Relaxed structures from a DFT study of an adatom of O on free-standing monolayer GaTe

They can include metastable forms and reference structures, such as a clean host or a free molecule. Learned potentials proposed many of the starting structures, and made any amorphous part.

A slab (Ga72OTe72, charge -2), relaxed in r2SCAN+rVV10:
145
Lattice="24.3866 0 0 -12.1933 21.1194 0 0 0 21" pbc="T T F"
Te 8.132 2.347 7.821
Te 12.171 2.347 7.825
Te 16.256 2.353 7.81
Te 20.305 2.354 7.845
Te -2.024 5.861 7.849
Te 6.102 5.878 7.844
Te 14.219 5.892 7.82
Te 18.279 5.878 7.849
Te -4.045 9.371 7.819
Te 0 9.366 7.847
Te 4.082 9.381 7.841
Te 8.129 9.397 7.85
Te 12.202 9.398 7.83
Te 16.239 9.394 7.833
Te -6.08 12.909 7.815
Te 2.046 12.912 7.832
Te -4.073 16.416 7.847
Te 0.013 16.421 7.823
Te 4.063 16.419 7.842
Te 2.01 19.946 7.837
Te -2.04 19.954 7.809
Te 6.073 19.952 7.815
Te 0.006 2.308 7.904
Te 4.052 2.338 7.877
Te 2.032 5.85 7.892
Te 10.152 5.877 7.858
Te -2.027 12.897 7.858
Te 6.111 12.918 7.875
Te 10.186 12.948 7.873
Te 14.207 12.926 7.889
Te -8.108 16.413 7.867
Te 8.167 16.447 7.883
Te 12.205 16.46 7.939
Te -6.113 19.934 7.901
Te 10.152 19.972 7.933
Te -10.185 19.95 7.952
Ga 4.054 0.005 9.147
Ga 8.14 0.01 9.106
Ga 12.166 0.006 9.082
Ga 16.24 0.013 9.078
Ga 20.26 0.018 9.111
Ga 6.107 3.522 9.123
Ga 10.147 3.518 9.096
Ga 14.216 3.532 9.081
Ga 18.271 3.524 9.094
Ga 22.349 3.512 9.137
Ga -4.058 7.038 9.099
Ga -0.008 7.032 9.124
Ga 4.078 7.043 9.121
Ga 8.12 7.056 9.11
Ga 12.195 7.06 9.1
Ga 16.24 7.055 9.093
Ga -2.031 10.541 9.101
Ga -6.087 10.554 9.084
Ga 2.04 10.557 9.104
Ga 6.101 10.56 9.115
Ga 10.173 10.58 9.12
Ga 14.217 10.565 9.112
Ga -8.102 14.061 9.114
Ga -4.069 14.073 9.102
Ga 0.015 14.083 9.097
Ga 4.062 14.083 9.109
Ga 8.149 14.098 9.137
Ga -6.093 17.572 9.136
Ga -2.026 17.605 9.094
Ga 2.031 17.595 9.093
Ga 6.099 17.609 9.114
Ga 24.371 0.001 9.246
Ga 2.026 3.5 9.155
Ga 12.195 14.115 9.176
Ga -10.109 17.594 9.232
Ga 10.169 17.625 9.195
Ga 8.165 0.013 11.542
Ga 12.163 0.007 11.509
Ga 16.204 0.017 11.507
Ga 20.17 0.02 11.53
Ga 10.145 3.523 11.526
Ga 14.21 3.537 11.521
Ga 18.262 3.531 11.523
Ga -4.056 7.035 11.529
Ga 8.121 7.061 11.537
Ga 12.191 7.063 11.532
Ga 16.237 7.055 11.52
Ga -6.075 10.529 11.524
Ga -2.028 10.537 11.53
Ga 2.039 10.557 11.545
Ga 6.098 10.56 11.544
Ga 14.21 10.563 11.542
Ga -8.074 14.003 11.543
Ga -4.058 14.061 11.53
Ga 0.019 14.081 11.529
Ga 4.061 14.081 11.536
Ga -2.013 17.604 11.537
Ga 2.033 17.594 11.522
Ga 4.104 0.024 11.567
Ga -2.038 3.529 11.581
Ga 2.018 3.5 11.583
Ga 6.097 3.534 11.567
Ga -0.008 7.033 11.552
Ga 4.076 7.049 11.553
Ga 10.167 10.589 11.564
Ga 8.146 14.1 11.567
Ga 12.2 14.152 11.605
Ga -6.07 17.549 11.565
Ga 6.092 17.607 11.556
Ga 10.164 17.66 11.625
Ga 24.178 0.023 11.674
Ga -9.998 17.558 11.693
Te 4.067 2.349 12.842
Te 8.148 2.349 12.821
Te 12.173 2.345 12.777
Te 16.24 2.352 12.786
Te 20.268 2.359 12.798
Te -2.04 5.894 12.829
Te 2.036 5.871 12.8
Te 6.114 5.898 12.822
Te 10.157 5.874 12.774
Te 14.22 5.888 12.794
Te 18.269 5.881 12.768
Te -4.046 9.361 12.802
Te -0.004 9.376 12.804
Te 4.08 9.39 12.818
Te 8.121 9.39 12.812
Te 12.203 9.388 12.822
Te 16.246 9.385 12.789
Te -6.044 12.853 12.814
Te -2.017 12.892 12.769
Te 2.041 12.914 12.807
Te 6.096 12.911 12.79
Te 10.18 12.944 12.841
Te 14.235 12.903 12.803
Te -4.029 16.394 12.805
Te 0.024 16.42 12.8
Te 4.046 16.416 12.8
Te 8.131 16.432 12.837
Te -6.053 19.918 12.796
O -11.5 19.991 12.78
Te -2.012 19.957 12.817
Te 1.993 19.954 12.758
Te 5.986 19.965 12.813
Te -0.007 2.38 12.882
Te -7.988 16.271 12.878
Te 12.208 16.485 12.884
Te 9.913 19.998 12.857
Te -9.604 19.743 13.191

A slab (Ga72OTe72), relaxed in r2SCAN+rVV10:
145
Lattice="24.3866 0 0 -12.1933 21.1194 0 0 0 21" pbc="T T F"
Te 20.208 2.268 7.744
Te -2.019 5.986 7.8
Te 0.047 2.32 7.96
Te 8.128 2.348 8.028
Te 12.193 2.345 8.026
Te 4.062 2.351 8.036
Te 2.033 5.877 8.046
Te 6.101 5.869 8.024
Te 10.168 5.866 8.032
Te 14.234 5.865 8.019
Te 4.072 9.391 8.019
Te 8.135 9.387 8.028
Te 12.199 9.384 8.03
Te 16.264 9.378 8.02
Te -6.095 12.907 8.025
Te -2.031 12.91 8.02
Te 2.033 12.909 8.024
Te 6.098 12.907 8.031
Te 10.164 12.904 8.029
Te 14.23 12.902 8.032
Te -8.13 16.427 8.027
Te -4.066 16.427 8.029
Te -0.001 16.426 8.031
Te 4.062 16.426 8.024
Te 8.128 16.421 8.018
Te 12.192 16.425 8.024
Te -10.166 19.946 8.034
Te -6.099 19.948 8.026
Te -2.034 19.948 8.031
Te 2.027 19.943 8.02
Te 16.259 2.353 8.061
Te 18.317 5.845 8.086
Te -4.068 9.382 8.053
Te 0.008 9.384 8.058
Te 6.103 19.942 8.067
Te 10.147 19.948 8.058
Ga 22.261 3.548 8.792
Ga 4.064 0 9.287
Ga 8.126 0.001 9.287
Ga 12.195 0 9.287
Ga 24.379 0.007 9.287
Ga 20.321 0.083 9.275
Ga 2.024 3.527 9.285
Ga 6.1 3.525 9.287
Ga 10.163 3.517 9.288
Ga 14.218 3.526 9.291
Ga 18.375 3.458 9.279
Ga -3.991 7.007 9.281
Ga -0.044 7.009 9.276
Ga 8.134 7.04 9.287
Ga 12.206 7.037 9.287
Ga 16.261 7.036 9.29
Ga 4.077 7.051 9.287
Ga -2.035 10.571 9.289
Ga 2.048 10.568 9.288
Ga 6.102 10.559 9.286
Ga 10.167 10.558 9.288
Ga 14.236 10.551 9.287
Ga 18.283 10.563 9.289
Ga -8.125 14.08 9.286
Ga -4.063 14.078 9.286
Ga -0.001 14.078 9.286
Ga 4.063 14.082 9.286
Ga 8.133 14.079 9.287
Ga 12.196 14.078 9.287
Ga -6.099 17.601 9.287
Ga -2.034 17.6 9.288
Ga 2.032 17.602 9.287
Ga 6.098 17.583 9.29
Ga 10.155 17.586 9.289
Ga 14.223 17.595 9.287
Ga 4.05 21.115 9.291
O 21.803 3.662 10.499
Ga 4.064 0 11.712
Ga 8.126 0.001 11.713
Ga 12.195 0 11.715
Ga 24.379 0.007 11.713
Ga 20.322 0.083 11.725
Ga 2.024 3.526 11.712
Ga 6.1 3.525 11.712
Ga 10.164 3.517 11.714
Ga 14.219 3.526 11.712
Ga 18.375 3.458 11.723
Ga -3.991 7.007 11.72
Ga -0.044 7.009 11.72
Ga 8.134 7.04 11.713
Ga 12.206 7.037 11.714
Ga 16.261 7.036 11.711
Ga 4.077 7.051 11.711
Ga -2.035 10.57 11.711
Ga 2.048 10.568 11.71
Ga 6.102 10.559 11.713
Ga 10.167 10.558 11.713
Ga 14.235 10.551 11.714
Ga 18.283 10.563 11.711
Ga -8.125 14.08 11.713
Ga -4.063 14.078 11.713
Ga -0.001 14.078 11.713
Ga 4.063 14.082 11.713
Ga 8.133 14.079 11.713
Ga 12.196 14.078 11.713
Ga -6.099 17.601 11.713
Ga -2.034 17.6 11.713
Ga 2.032 17.602 11.714
Ga 6.098 17.583 11.711
Ga 10.155 17.586 11.711
Ga 14.223 17.595 11.712
Ga 4.05 21.115 11.713
Ga 22.262 3.549 12.207
Te 16.26 2.353 12.943
Te 18.318 5.845 12.916
Te -4.068 9.382 12.948
Te 0.009 9.384 12.94
Te 6.104 19.942 12.935
Te 10.147 19.948 12.941
Te 0.048 2.321 13.039
Te 8.127 2.348 12.973
Te 12.193 2.345 12.976
Te 4.062 2.351 12.963
Te 2.033 5.877 12.95
Te 6.1 5.869 12.975
Te 10.168 5.866 12.969
Te 14.234 5.866 12.983
Te 4.071 9.39 12.979
Te 8.134 9.387 12.972
Te 12.199 9.385 12.972
Te 16.265 9.379 12.98
Te -6.095 12.908 12.974
Te -2.031 12.91 12.979
Te 2.033 12.909 12.975
Te 6.098 12.907 12.968
Te 10.165 12.904 12.972
Te 14.23 12.902 12.968
Te -8.131 16.427 12.972
Te -4.067 16.427 12.97
Te -0.001 16.426 12.97
Te 4.062 16.426 12.976
Te 8.129 16.42 12.982
Te 12.192 16.425 12.975
Te -10.166 19.946 12.965
Te -6.099 19.948 12.974
Te -2.035 19.947 12.97
Te 2.027 19.942 12.983
Te -2.017 5.986 13.199
Te 20.21 2.268 13.256

A slab (Ga72OTe72), relaxed in HSE06:
145
Lattice="24.5458 0 0 -12.2729 21.2573 0 0 0 21" pbc="T T F"
Te 20.351 2.29 7.791
Te -2.038 6.034 7.769
Te 0.056 2.326 7.92
Te 4.086 2.366 8.032
Te 8.178 2.362 8.021
Te 12.27 2.36 8.02
Te 16.363 2.366 8.045
Te 2.035 5.911 8.049
Te 6.134 5.906 8.018
Te 10.229 5.904 8.025
Te 14.323 5.903 8.016
Te -4.097 9.442 8.048
Te 4.092 9.449 8.015
Te 8.182 9.447 8.022
Te 12.274 9.445 8.023
Te 16.366 9.442 8.015
Te -6.138 12.991 8.02
Te -2.048 12.995 8.015
Te 2.042 12.992 8.019
Te 6.134 12.989 8.025
Te 10.226 12.987 8.022
Te 14.319 12.987 8.025
Te -8.186 16.533 8.021
Te -4.096 16.534 8.024
Te -0.003 16.533 8.024
Te 4.086 16.532 8.02
Te 8.179 16.528 8.016
Te 12.269 16.53 8.018
Te -10.236 20.075 8.032
Te -6.141 20.077 8.019
Te -2.05 20.077 8.024
Te 2.04 20.074 8.017
Te 6.138 20.071 8.049
Te 10.216 20.075 8.046
Te 18.432 5.891 8.069
Te 0.003 9.445 8.05
Ga 22.441 3.585 8.773
Ga -0.01 0.014 9.272
Ga 4.089 -0.001 9.274
Ga 8.177 0 9.274
Ga 12.271 0 9.274
Ga 20.452 0.055 9.265
Ga 2.026 3.54 9.271
Ga 6.138 3.547 9.274
Ga 10.226 3.54 9.274
Ga 14.311 3.547 9.276
Ga 18.469 3.499 9.267
Ga -4.017 7.049 9.266
Ga -0.061 7.054 9.263
Ga 4.096 7.094 9.275
Ga 8.181 7.085 9.273
Ga 12.279 7.083 9.273
Ga 16.365 7.084 9.276
Ga -2.05 10.639 9.276
Ga 2.054 10.634 9.276
Ga 6.135 10.626 9.274
Ga 10.228 10.625 9.274
Ga 14.322 10.621 9.274
Ga 18.4 10.631 9.276
Ga -8.181 14.171 9.274
Ga -4.093 14.17 9.274
Ga -0.004 14.17 9.274
Ga 4.086 14.172 9.274
Ga 8.181 14.169 9.274
Ga 12.272 14.168 9.274
Ga -6.141 17.715 9.274
Ga -2.049 17.715 9.275
Ga 2.043 17.715 9.274
Ga 6.134 17.701 9.277
Ga 10.222 17.7 9.276
Ga 14.314 17.708 9.275
Ga 4.079 21.254 9.276
O 22.152 3.811 10.5
Ga -0.01 0.014 11.729
Ga 4.089 -0.001 11.725
Ga 8.177 0 11.727
Ga 12.271 0 11.727
Ga 20.452 0.054 11.736
Ga 2.026 3.54 11.728
Ga 6.138 3.547 11.725
Ga 10.226 3.54 11.727
Ga 14.311 3.547 11.725
Ga 18.469 3.499 11.734
Ga -4.017 7.049 11.735
Ga -0.061 7.054 11.737
Ga 4.096 7.094 11.725
Ga 8.181 7.085 11.727
Ga 12.279 7.083 11.727
Ga 16.365 7.084 11.725
Ga -2.05 10.639 11.725
Ga 2.054 10.634 11.725
Ga 6.135 10.626 11.727
Ga 10.228 10.625 11.726
Ga 14.323 10.621 11.727
Ga 18.401 10.631 11.725
Ga -8.181 14.171 11.727
Ga -4.093 14.17 11.727
Ga -0.004 14.17 11.727
Ga 4.086 14.172 11.727
Ga 8.181 14.169 11.727
Ga 12.272 14.168 11.727
Ga -6.141 17.716 11.727
Ga -2.049 17.715 11.727
Ga 2.043 17.715 11.728
Ga 6.134 17.701 11.725
Ga 10.222 17.7 11.726
Ga 14.314 17.708 11.726
Ga 4.079 21.254 11.726
Ga 22.441 3.585 12.226
Te 18.432 5.891 12.931
Te 4.086 2.366 12.968
Te 8.178 2.362 12.979
Te 12.27 2.361 12.981
Te 16.363 2.367 12.956
Te 2.035 5.911 12.951
Te 6.134 5.906 12.982
Te 10.229 5.904 12.975
Te 14.323 5.903 12.985
Te -4.097 9.442 12.954
Te 0.003 9.445 12.95
Te 4.092 9.449 12.986
Te 8.182 9.446 12.978
Te 12.273 9.445 12.978
Te 16.366 9.442 12.986
Te -6.138 12.991 12.982
Te -2.048 12.995 12.986
Te 2.042 12.992 12.982
Te 6.134 12.989 12.976
Te 10.227 12.987 12.979
Te 14.319 12.987 12.976
Te -8.186 16.533 12.979
Te -4.096 16.534 12.977
Te -0.003 16.533 12.977
Te 4.086 16.532 12.982
Te 8.179 16.528 12.986
Te 12.27 16.53 12.982
Te -10.236 20.075 12.968
Te -6.141 20.077 12.981
Te -2.05 20.077 12.978
Te 2.039 20.074 12.985
Te 6.138 20.071 12.953
Te 10.217 20.076 12.955
Te 0.056 2.327 13.08
Te 20.352 2.291 13.209
Te -2.038 6.034 13.231

A slab (Ga72OTe72, charge +1, net moment 1 μB), relaxed in HSE06:
145
Lattice="24.5458 0 0 -12.2729 21.2573 0 0 0 21" pbc="T T F"
Te 12.262 2.367 7.844
Te 16.35 2.368 7.845
Te 14.303 5.913 7.847
Te 18.388 5.912 7.838
Te -4.103 9.459 7.829
Te 16.348 9.459 7.845
Te -6.134 12.994 7.836
Te -2.037 12.99 7.839
Te -4.077 16.526 7.848
Te 0.016 16.528 7.846
Te -2.028 20.068 7.831
Te 2.054 20.073 7.838
Te 8.177 2.36 7.874
Te 20.431 2.362 7.864
Te -2.072 5.909 7.869
Te 6.144 5.882 7.947
Te 10.226 5.906 7.86
Te -0.005 9.45 7.885
Te 4.099 9.454 7.917
Te 8.19 9.451 7.876
Te 12.265 9.457 7.861
Te 2.057 12.996 7.855
Te 6.149 13 7.868
Te 10.232 13.002 7.884
Te 14.304 13.003 7.868
Te -8.178 16.54 7.88
Te 4.109 16.534 7.865
Te 8.198 16.547 7.896
Te 12.272 16.549 7.916
Te -6.123 20.063 7.874
Te 6.143 20.077 7.864
Te -0.036 2.312 8.002
Te 4.077 2.316 7.974
Te 2.032 5.874 7.995
Te -10.248 20.081 7.989
Te 10.255 20.102 7.978
Ga 12.285 0 9.089
Ga 16.361 0.006 9.099
Ga 10.232 3.545 9.116
Ga 14.307 3.551 9.098
Ga 18.383 3.555 9.106
Ga 22.435 3.56 9.143
Ga -0.053 7.097 9.126
Ga 4.103 7.093 9.13
Ga 8.215 7.098 9.134
Ga 12.272 7.096 9.114
Ga 16.347 7.098 9.097
Ga 20.412 7.109 9.095
Ga -2.075 10.641 9.101
Ga 10.238 10.64 9.13
Ga 14.312 10.638 9.113
Ga 18.396 10.635 9.09
Ga 2.035 10.653 9.118
Ga 6.167 10.653 9.129
Ga -8.177 14.161 9.101
Ga -4.087 14.163 9.096
Ga 0.002 14.173 9.103
Ga 4.101 14.178 9.12
Ga 8.19 14.182 9.139
Ga 12.273 14.18 9.148
Ga -6.111 17.696 9.117
Ga -2.029 17.71 9.096
Ga 2.056 17.718 9.103
Ga 6.142 17.724 9.134
Ga -4.057 21.241 9.1
Ga 20.427 0.014 9.152
Ga 2.02 3.49 9.189
Ga 6.146 3.503 9.162
Ga 10.226 17.719 9.182
Ga 14.331 17.688 9.169
Ga -8.148 21.19 9.192
Ga 12.278 21.224 9.325
Ga 12.3 0 11.541
Ga 20.395 7.134 11.546
Ga 18.397 10.633 11.543
Ga -4.076 14.153 11.549
Ga -2.014 17.706 11.55
Ga -3.991 21.245 11.548
Ga 16.343 0.008 11.551
Ga 20.376 0.018 11.6
Ga 6.129 3.483 11.625
Ga 10.234 3.546 11.569
Ga 14.303 3.554 11.551
Ga 18.369 3.563 11.559
Ga 22.394 3.622 11.59
Ga -0.057 7.102 11.596
Ga 4.102 7.094 11.613
Ga 8.213 7.093 11.589
Ga 12.273 7.096 11.567
Ga 16.342 7.101 11.551
Ga -2.075 10.641 11.554
Ga 10.238 10.638 11.583
Ga 14.312 10.637 11.567
Ga 2.034 10.654 11.574
Ga 6.165 10.651 11.583
Ga 16.387 14.121 11.551
Ga 0.004 14.171 11.555
Ga 4.099 14.177 11.572
Ga 8.185 14.178 11.592
Ga 12.273 14.183 11.603
Ga 14.369 17.616 11.618
Ga -6.07 17.677 11.569
Ga 2.057 17.717 11.556
Ga 6.135 17.724 11.588
Ga 10.21 17.735 11.633
Ga -8.025 21.148 11.642
Ga 1.987 3.482 11.662
Ga 24.39 0.085 11.789
Te 8.207 2.336 12.834
Te 12.272 2.357 12.809
Te 16.335 2.37 12.808
Te 20.389 2.392 12.845
Te 2.029 5.908 12.771
Te 6.146 5.886 12.802
Te 10.239 5.901 12.836
Te 14.31 5.91 12.812
Te 18.38 5.926 12.81
Te -2.125 5.975 12.828
Te 8.189 9.45 12.84
Te -4.115 9.472 12.816
Te -0.015 9.468 12.804
Te 4.094 9.468 12.798
Te 12.275 9.451 12.83
Te 16.359 9.457 12.808
Te -6.116 12.973 12.813
Te -2.035 12.987 12.815
Te 2.047 13.001 12.826
Te 6.135 12.996 12.843
Te 10.227 12.992 12.848
Te 14.33 12.993 12.83
Te -8.094 16.46 12.839
Te -4.038 16.502 12.816
Te 0.019 16.526 12.81
Te 4.088 16.532 12.825
Te -1.981 20.063 12.816
Te 2.046 20.077 12.81
Te 6.075 20.086 12.843
Te 4.067 2.287 12.852
Te -0.148 2.512 12.894
Te 8.167 16.526 12.857
Te 12.274 16.542 12.877
Te -5.954 20.026 12.856
Te 10.071 20.075 12.912
O -11.206 20.881 13.085
Te -9.686 19.732 13.171

A slab (Ga72OTe72, charge +1, net moment 1 μB), relaxed in HSE06:
145
Lattice="24.5458 0 0 -12.2729 21.2573 0 0 0 21" pbc="T T F"
Te 20.443 2.398 7.312
Te 8.159 16.504 7.319
Te 12.299 16.504 7.312
Te 6.1 20.071 7.32
Te -0.005 2.386 7.413
Te 4.097 2.365 7.389
Te 8.184 2.362 7.372
Te 12.27 2.363 7.365
Te 16.358 2.368 7.366
Te -2.045 5.917 7.371
Te 2.047 5.911 7.372
Te 6.138 5.906 7.372
Te 10.227 5.904 7.368
Te 14.316 5.907 7.363
Te 18.405 5.916 7.365
Te 0.001 9.449 7.372
Te 4.09 9.443 7.37
Te 8.182 9.443 7.365
Te 12.275 9.443 7.363
Te 16.367 9.449 7.363
Te -4.089 9.452 7.368
Te -6.131 12.989 7.368
Te -2.043 12.991 7.368
Te 2.044 12.988 7.366
Te 6.131 12.977 7.36
Te 10.23 12.982 7.366
Te 14.327 12.98 7.365
Te -8.171 16.527 7.371
Te -4.088 16.533 7.372
Te -0.002 16.533 7.366
Te 4.085 16.53 7.359
Te -10.208 20.059 7.413
Te -6.129 20.073 7.372
Te -2.049 20.076 7.37
Te 2.032 20.077 7.36
Te 10.188 20.053 7.424
Ga 20.37 0.05 8.55
Ga 10.229 17.614 8.549
Ga 12.263 21.251 8.538
Ga 4.126 0.008 8.636
Ga 8.19 0.004 8.629
Ga 12.266 0.005 8.621
Ga 16.343 0.003 8.608
Ga 10.231 3.547 8.625
Ga 2.07 3.568 8.636
Ga 6.155 3.553 8.632
Ga 14.309 3.55 8.619
Ga 18.399 3.558 8.611
Ga 22.459 3.567 8.619
Ga -4.099 7.098 8.623
Ga 0.003 7.096 8.63
Ga 4.1 7.09 8.629
Ga 8.187 7.085 8.625
Ga 12.272 7.084 8.621
Ga 16.355 7.092 8.62
Ga -6.137 10.628 8.623
Ga -2.045 10.632 8.625
Ga 2.048 10.63 8.625
Ga 6.138 10.619 8.621
Ga 10.23 10.615 8.619
Ga 14.32 10.617 8.619
Ga -8.175 14.158 8.622
Ga -4.087 14.169 8.625
Ga 0.001 14.171 8.622
Ga 4.09 14.165 8.615
Ga 8.175 14.151 8.608
Ga 12.281 14.154 8.61
Ga -6.126 17.711 8.63
Ga -2.042 17.715 8.625
Ga 2.04 17.716 8.615
Ga 6.134 17.712 8.589
Ga 14.319 17.665 8.619
Ga 0.198 0.114 11.02
Ga 20.241 0.16 10.994
Ga 10.26 17.448 10.994
Ga 6.141 17.716 11.042
Ga 4.143 0.009 11.092
Ga 8.197 0.005 11.083
Ga 12.269 0.006 11.074
Ga 16.339 0.006 11.064
Ga 10.233 3.547 11.079
Ga 2.08 3.582 11.092
Ga 6.16 3.556 11.085
Ga 14.309 3.551 11.072
Ga 18.394 3.57 11.069
Ga 22.477 3.564 11.072
Ga -4.097 7.097 11.075
Ga 0.005 7.098 11.082
Ga 4.104 7.095 11.083
Ga 8.189 7.087 11.078
Ga 12.272 7.085 11.075
Ga 16.354 7.094 11.072
Ga -6.136 10.628 11.076
Ga -2.044 10.633 11.078
Ga 2.05 10.633 11.078
Ga 6.141 10.621 11.074
Ga 10.231 10.615 11.071
Ga 14.321 10.615 11.072
Ga 8.176 14.146 11.063
Ga 12.289 14.144 11.068
Ga -8.174 14.16 11.075
Ga -4.085 14.169 11.078
Ga 0.003 14.173 11.075
Ga 4.094 14.169 11.068
Ga -6.123 17.712 11.082
Ga -2.039 17.715 11.078
Ga 2.045 17.717 11.068
Ga 14.326 17.683 11.071
Te 10.179 20.047 11.869
Te -0.002 2.386 12.32
Te 4.102 2.368 12.335
Te 8.191 2.363 12.34
Te 12.276 2.363 12.332
Te 16.363 2.365 12.317
Te -2.046 5.91 12.331
Te 2.052 5.924 12.347
Te 6.143 5.911 12.34
Te 10.231 5.906 12.334
Te 14.318 5.907 12.33
Te 18.403 5.917 12.328
Te 8.185 9.448 12.332
Te 12.275 9.445 12.33
Te 16.366 9.448 12.332
Te -4.089 9.451 12.333
Te 0.002 9.454 12.335
Te 4.095 9.453 12.335
Te -6.132 12.99 12.332
Te -2.04 12.993 12.333
Te 2.052 12.997 12.329
Te 6.136 12.987 12.327
Te 10.23 12.987 12.316
Te 14.326 12.978 12.327
Te -8.177 16.529 12.331
Te -4.084 16.531 12.335
Te 0.009 16.535 12.33
Te 4.107 16.542 12.31
Te 8.173 16.521 12.329
Te -10.207 20.061 12.32
Te -6.116 20.071 12.348
Te -2.039 20.076 12.335
Te 2.043 20.077 12.327
Te 6.122 20.073 12.329
Te 20.44 2.397 12.366
Te 12.296 16.502 12.366
O 10.39 20.169 13.688

A slab (Ga72OTe72), relaxed in HSE06:
145
Lattice="24.5458 0 0 -12.2729 21.2573 0 0 0 21" pbc="T T F"
Te 16.349 2.367 7.85
Te 18.395 5.911 7.85
Te -4.089 9.444 7.842
Te -6.129 12.983 7.839
Te -2.04 20.069 7.839
Te 2.044 20.072 7.842
Te 4.071 2.345 7.93
Te 8.161 2.367 7.874
Te 12.256 2.367 7.85
Te 20.44 2.368 7.874
Te -2.047 5.901 7.865
Te 2.039 5.879 7.906
Te 6.125 5.892 7.898
Te 10.212 5.909 7.871
Te 14.3 5.912 7.852
Te 0.008 9.431 7.873
Te 4.093 9.436 7.882
Te 8.178 9.448 7.885
Te 12.259 9.455 7.871
Te 16.348 9.455 7.851
Te -2.033 12.979 7.852
Te 2.057 12.981 7.865
Te 6.146 12.992 7.882
Te 10.232 13.005 7.899
Te 14.301 13.001 7.875
Te -8.178 16.531 7.885
Te -4.079 16.523 7.852
Te 0.013 16.524 7.852
Te 4.107 16.531 7.873
Te 8.2 16.548 7.907
Te 12.277 16.557 7.934
Te -6.138 20.069 7.885
Te 6.134 20.075 7.864
Te -0.017 2.316 7.996
Te -10.249 20.085 8.004
Te 10.254 20.109 7.995
Ga 12.274 0.001 9.092
Ga 16.353 0.004 9.1
Ga 10.216 3.544 9.117
Ga 14.303 3.548 9.101
Ga 18.389 3.552 9.11
Ga -0.009 7.073 9.138
Ga 4.082 7.078 9.146
Ga 8.172 7.085 9.136
Ga 12.261 7.09 9.116
Ga 16.349 7.092 9.101
Ga 20.444 7.086 9.101
Ga -2.045 10.617 9.106
Ga 2.048 10.622 9.125
Ga 6.133 10.628 9.134
Ga 10.222 10.635 9.137
Ga 14.309 10.634 9.117
Ga 18.408 10.621 9.093
Ga -8.172 14.151 9.102
Ga -4.082 14.157 9.099
Ga 0.009 14.163 9.107
Ga 4.096 14.169 9.125
Ga 8.182 14.179 9.147
Ga -6.116 17.699 9.117
Ga -2.032 17.71 9.099
Ga 2.053 17.716 9.106
Ga 6.14 17.725 9.138
Ga -4.073 21.255 9.102
Ga 20.417 0.02 9.152
Ga 2.031 3.535 9.193
Ga 6.123 3.533 9.158
Ga 22.463 3.559 9.153
Ga 12.273 14.185 9.161
Ga -10.203 17.695 9.184
Ga 10.225 17.728 9.196
Ga -8.158 21.245 9.18
Ga -12.264 21.248 9.338
Ga 12.281 0.001 11.544
Ga 18.412 10.613 11.544
Ga 8.253 0.001 11.551
Ga 16.327 0.007 11.552
Ga 20.351 0.024 11.598
Ga 2.005 3.537 11.643
Ga 6.116 3.526 11.612
Ga 10.217 3.545 11.57
Ga 14.298 3.551 11.553
Ga 18.374 3.56 11.562
Ga 22.428 3.61 11.599
Ga -0.014 7.08 11.593
Ga 4.082 7.083 11.598
Ga 8.172 7.083 11.588
Ga 12.261 7.09 11.569
Ga 16.344 7.094 11.553
Ga 20.43 7.106 11.553
Ga -2.045 10.618 11.559
Ga 2.047 10.624 11.577
Ga 6.133 10.629 11.587
Ga 10.224 10.636 11.589
Ga 14.309 10.632 11.57
Ga -4.073 14.147 11.552
Ga 16.398 14.1 11.551
Ga 0.01 14.163 11.559
Ga 4.093 14.168 11.577
Ga 8.178 14.177 11.599
Ga 12.277 14.198 11.615
Ga -10.136 17.614 11.632
Ga -6.077 17.676 11.568
Ga -2.018 17.706 11.551
Ga 2.052 17.715 11.559
Ga 6.132 17.726 11.593
Ga 10.21 17.751 11.645
Ga -8.06 21.233 11.629
Ga 24.384 0.084 11.805
Te 8.186 2.347 12.832
Te 12.263 2.358 12.807
Te 16.332 2.369 12.807
Te 20.395 2.393 12.843
Te 6.13 5.898 12.848
Te 10.223 5.902 12.828
Te 14.307 5.909 12.812
Te 18.385 5.924 12.808
Te -2.095 5.961 12.845
Te -0.003 9.45 12.825
Te 4.089 9.449 12.84
Te 8.179 9.448 12.838
Te 12.271 9.448 12.829
Te -4.1 9.454 12.811
Te 16.361 9.453 12.808
Te -6.107 12.954 12.813
Te -2.032 12.977 12.81
Te 2.047 12.987 12.825
Te 6.131 12.988 12.841
Te 10.229 12.998 12.849
Te 14.332 12.989 12.833
Te -8.077 16.425 12.842
Te -4.042 16.502 12.815
Te 0.015 16.524 12.81
Te 4.084 16.531 12.825
Te -6.003 20.035 12.84
Te -2.007 20.065 12.813
Te 2.029 20.077 12.811
Te 6.055 20.087 12.845
Te 4.072 2.335 12.882
Te -0.105 2.506 12.91
Te 2.039 5.917 12.861
Te 8.166 16.53 12.862
Te 12.288 16.565 12.882
Te 10.037 20.093 12.91
O -11.336 20.677 13.126
Te -9.669 19.753 13.161
